Relaxed structures from a DFT study of these cases:
- perovskite SrTiO3 with 6 Sn for Ti in 8 formula units; one quasi-random cell, stress-free
- perovskite SrSnO3; stress-free

They can include metastable forms, forms that only their symmetry keeps from distorting, and reference structures, such as a clean host or a free molecule. Many lattices were held, and may come from another functional. Learned potentials proposed many of the starting structures, and made any amorphous part.

A crystal, started in the perovskite structure (24 O, 6 Sn, 8 Sr and 2 Ti atoms), loosely relaxed in PBEsol with the lattice free:
40
Lattice="8.0097 -0.0109 0.0015 -0.0109 7.9976 0.0146 0.0015 0.0146 8.0391" pbc="T T T"
Sr 3.928 4.043 0.101
Sr 7.862 4.043 0.111
O 1.666 0.002 1.716
O 4.012 1.724 1.66
O 5.801 4.06 1.789
O 4.063 6.244 1.837
Sn 2.005 2.008 2.008
Sn 6.009 1.999 2
Sn 2.001 6.005 2.008
O 7.944 5.749 2.14
Ti 5.994 5.983 2.117
O 6.212 7.934 2.175
O 8.005 2.286 2.346
O 2.347 4.013 2.301
Sr 0.055 7.974 3.931
Sr 4.133 7.95 3.939
O 2.325 1.649 4.019
O 5.667 2.192 4.006
O 5.864 5.841 3.958
O 2.158 6.378 4.017
Sr 7.865 4.067 4.088
Sr 3.994 4.049 4.164
O 1.81 4.02 5.614
O 8.006 1.729 5.69
O 7.945 6.24 5.859
O 5.751 7.943 5.882
Sn 2.005 2.013 6.029
Sn 6.012 2.003 6.019
Sn 1.998 6.014 6.028
O 6.262 4.068 6.133
Ti 6.013 6.009 6.136
O 4.063 5.776 6.154
O 4.018 2.294 6.352
O 2.197 8.004 6.456
Sr 0.007 7.962 7.934
O 6.353 1.814 8.028
O 1.686 2.38 8.035
O 1.83 5.648 8.035
O 6.139 6.157 7.976
Sr 4.159 7.957 7.994

A crystal, started in the perovskite structure (Sn3Sr4TiO12), relaxed in PBEsol with the lattice free:
{"group": "P2_1", "cell": {"a": 8.007, "b": 8.025, "c": 8.014, "beta": 90.02}, "sites": [["O", "2a", 0.0286, 0.2049, 0.7506], ["O", "2a", 0.0288, 0.799, 0.7509], ["O", "2a", 0.0305, 0.5012, 0.9598], ["O", "2a", 0.0336, 0.002, 0.4463], ["O", "2a", 0.251, 0.704, 0.473], ["O", "2a", 0.2512, 0.2994, 0.4722], ["O", "2a", 0.2575, 0.2257, 0.0249], ["O", "2a", 0.2578, 0.7726, 0.0259], ["O", "2a", 0.4491, 0.0008, 0.5156], ["O", "2a", 0.4747, 0.2694, 0.7575], ["O", "2a", 0.4752, 0.7271, 0.7581], ["O", "2a", 0.4819, 0.4939, 0.0203], ["Sn", "2a", 0.0001, 0.2521, 0.4998], ["Sn", "2a", 0.0002, 0.7514, 0.9999], ["Sn", "2a", 0.5, 0.251, 0.4994], ["Sr", "2a", 0.2422, 0.5037, 0.2321], ["Sr", "2a", 0.2475, 0.5023, 0.7382], ["Sr", "2a", 0.2655, 0.0032, 0.7688], ["Sr", "2a", 0.2691, 0.0023, 0.247], ["Ti", "2a", 0.4981, 0.2646, 0.0008]]}

A crystal, started in the perovskite structure (Sn3Sr4TiO12), relaxed in r2SCAN+rVV10 with the lattice free:
{"group": "P2_1", "cell": {"a": 8.006, "b": 8.006, "c": 8.012, "beta": 90.19}, "sites": [["O", "2a", 0.0153, 0.4948, 0.4835], ["O", "2a", 0.0191, 0.7312, 0.7428], ["O", "2a", 0.0195, 0.2661, 0.7432], ["O", "2a", 0.047, 0.0009, 0.9863], ["O", "2a", 0.2429, 0.768, 0.4799], ["O", "2a", 0.2431, 0.2304, 0.4805], ["O", "2a", 0.249, 0.2971, 0.0206], ["O", "2a", 0.2491, 0.7062, 0.0201], ["O", "2a", 0.4647, 0.0019, 0.0481], ["O", "2a", 0.4771, 0.5011, 0.5411], ["O", "2a", 0.4778, 0.7965, 0.7491], ["O", "2a", 0.4781, 0.207, 0.7493], ["Sn", "2a", 0.0001, 0.2511, 0.0004], ["Sn", "2a", 0.4999, 0.7513, 0.5001], ["Sn", "2a", 0.4999, 0.2521, 0.0001], ["Sr", "2a", 0.2345, 0.0024, 0.2554], ["Sr", "2a", 0.2383, 0.003, 0.7363], ["Sr", "2a", 0.2505, 0.5026, 0.757], ["Sr", "2a", 0.2529, 0.5035, 0.2642], ["Ti", "2a", 0.0013, 0.2633, 0.4994]]}

A crystal, started in the perovskite structure (Sn3Sr4TiO12), relaxed in LDA with the lattice free:
{"group": "P2_1", "cell": {"a": 7.934, "b": 7.936, "c": 7.943, "beta": 90.05}, "sites": [["O", "2a", 0.0179, 0.496, 0.4802], ["O", "2a", 0.0249, 0.7278, 0.7419], ["O", "2a", 0.0253, 0.2699, 0.7426], ["O", "2a", 0.0519, 0.0008, 0.9844], ["O", "2a", 0.2423, 0.773, 0.4741], ["O", "2a", 0.2425, 0.2263, 0.4749], ["O", "2a", 0.2488, 0.3001, 0.0278], ["O", "2a", 0.249, 0.7031, 0.0271], ["O", "2a", 0.4661, 0.0019, 0.055], ["O", "2a", 0.4695, 0.5012, 0.541], ["O", "2a", 0.4711, 0.7997, 0.7491], ["O", "2a", 0.4713, 0.204, 0.7494], ["Sn", "2a", 0, 0.251, 0.0005], ["Sn", "2a", 0.4998, 0.7514, 0.5001], ["Sn", "2a", 0.4999, 0.252, 0.0002], ["Sr", "2a", 0.2304, 0.0022, 0.2534], ["Sr", "2a", 0.2338, 0.0028, 0.7305], ["Sr", "2a", 0.2523, 0.5021, 0.7618], ["Sr", "2a", 0.2575, 0.5033, 0.2687], ["Ti", "2a", 0.0015, 0.2621, 0.4994]]}
